Relaxed crystal structures

CaAlGe3 (P4/nmm), relaxed in r2SCAN:
{"group": "P4/nmm", "origin": 2, "cell": {"a": 4.165, "c": 12.309}, "sites": [["Ca", "2c", 0.25, 0.25, 0.2382], ["Al", "2a", 0.75, 0.25, 0], ["Ge", "2b", 0.75, 0.25, 0.5], ["Ge", "2c", 0.25, 0.25, 0.647], ["Ge", "2c", 0.25, 0.25, 0.8743]]}

CaAlGe3 (R-3m), relaxed in r2SCAN:
{"group": "R-3m", "cell": {"a": 4.084, "c": 46.473}, "sites": [["Ca", "6c", 0, 0, 0.0775], ["Al", "6c", 0, 0, 0.6861], ["Ge", "6c", 0, 0, 0.3704], ["Ge", "6c", 0, 0, 0.7871], ["Ge", "6c", 0, 0, 0.4735]]}

CaAlGe3 (P-3m1), relaxed in r2SCAN:
{"group": "P-3m1", "cell": {"a": 4.072, "c": 15.797}, "sites": [["Ca", "2c", 0, 0, 0.2278], ["Al", "2d", "2/3", "1/3", 0.0571], ["Ge", "2d", "1/3", "2/3", 0.1091], ["Ge", "2d", "2/3", "1/3", 0.3615], ["Ge", "2c", 0, 0, 0.4229]]}

CaAlGe3 (R3m), relaxed in r2SCAN:
{"group": "R3m", "cell": {"a": 4.074, "c": 24.302}, "sites": [["Ca", "3a", 0, 0, 0], ["Ge", "3a", 0, 0, 0.7436], ["Al", "3a", 0, 0, 0.4407], ["Ge", "3a", 0, 0, 0.5464], ["Ge", "3a", 0, 0, 0.2493]]}

CaAlGe3 (P-3m1), relaxed in r2SCAN:
{"group": "P-3m1", "cell": {"a": 4.095, "c": 123.715}, "sites": [["Ge", "2d", "1/3", "2/3", 0.004], ["Ca", "2c", 0, 0, 0.0193], ["Ge", "2d", "2/3", "1/3", 0.0359], ["Ge", "2c", 0, 0, 0.0447], ["Ca", "2d", "2/3", "1/3", 0.0612], ["Ge", "2d", "1/3", "2/3", 0.0765], ["Ge", "2c", 0, 0, 0.0846], ["Ca", "2d", "2/3", "1/3", 0.1], ["Ge", "2d", "1/3", "2/3", 0.1165], ["Ge", "2d", "2/3", "1/3", 0.1253], ["Ca", "2d", "1/3", "2/3", 0.142], ["Ge", "2c", 0, 0, 0.1569], ["Al", "2d", "2/3", "1/3", 0.1636], ["Al", "2c", 0, 0, 0.1782], ["Ge", "2d", "2/3", "1/3", 0.1847], ["Ca", "2d", "1/3", "2/3", 0.2], ["Ge", "2c", 0, 0, 0.2151], ["Al", "2d", "2/3", "1/3", 0.2217], ["Al", "2c", 0, 0, 0.2363], ["Ge", "2d", "2/3", "1/3", 0.2429], ["Ca", "2d", "1/3", "2/3", 0.2581], ["Ge", "2c", 0, 0, 0.2733], ["Al", "2d", "2/3", "1/3", 0.2799], ["Al", "2c", 0, 0, 0.2945], ["Ge", "2d", "2/3", "1/3", 0.3011], ["Ca", "2d", "1/3", "2/3", 0.3163], ["Ge", "2c", 0, 0, 0.3315], ["Al", "2d", "2/3", "1/3", 0.3381], ["Al", "2c", 0, 0, 0.3528], ["Ge", "2d", "2/3", "1/3", 0.3593], ["Ca", "2d", "1/3", "2/3", 0.3746], ["Ge", "2c", 0, 0, 0.3906], ["Ge", "2d", "2/3", "1/3", 0.3981], ["Ge", "2d", "2/3", "1/3", 0.418], ["Ge", "2d", "1/3", "2/3", 0.4243], ["Ge", "2d", "1/3", "2/3", 0.4442], ["Ge", "2c", 0, 0, 0.4506], ["Ge", "2c", 0, 0, 0.4705], ["Ge", "2d", "2/3", "1/3", 0.4769], ["Ge", "2d", "2/3", "1/3", 0.4968]]}

LaAlGe3 (R-3m), relaxed in r2SCAN:
{"group": "R-3m", "cell": {"a": 4.16, "c": 47.656}, "sites": [["La", "6c", 0, 0, 0.0762], ["Al", "6c", 0, 0, 0.6862], ["Ge", "6c", 0, 0, 0.368], ["Ge", "6c", 0, 0, 0.7843], ["Ge", "6c", 0, 0, 0.471]]}

LaAlGe3 (R3m), relaxed in r2SCAN:
{"group": "R3m", "cell": {"a": 4.155, "c": 24.199}, "sites": [["La", "3a", 0, 0, 0], ["Ge", "3a", 0, 0, 0.7448], ["Al", "3a", 0, 0, 0.4444], ["Ge", "3a", 0, 0, 0.548], ["Ge", "3a", 0, 0, 0.2526]]}

CaAlGe3 (P-3m1), relaxed in r2SCAN:
{"group": "P-3m1", "cell": {"a": 4.091, "c": 62.02}, "sites": [["Ca", "2c", 0, 0, 0.0389], ["Ca", "2d", "1/3", "2/3", 0.1227], ["Ca", "2d", "1/3", "2/3", 0.2383], ["Ca", "2d", "1/3", "2/3", 0.3543], ["Al", "2c", 0, 0, 0.1657], ["Al", "2c", 0, 0, 0.2817], ["Al", "2d", "1/3", "2/3", 0.6892], ["Al", "2d", "1/3", "2/3", 0.8052], ["Ge", "2c", 0, 0, 0.0893], ["Ge", "2c", 0, 0, 0.2078], ["Ge", "2c", 0, 0, 0.3239], ["Ge", "2c", 0, 0, 0.4013], ["Ge", "2c", 0, 0, 0.4413], ["Ge", "2d", "1/3", "2/3", 0.0717], ["Ge", "2d", "1/3", "2/3", 0.5063], ["Ge", "2d", "1/3", "2/3", 0.546], ["Ge", "2d", "1/3", "2/3", 0.6138], ["Ge", "2d", "1/3", "2/3", 0.7315], ["Ge", "2d", "1/3", "2/3", 0.8476], ["Ge", "2d", "1/3", "2/3", 0.9919]]}
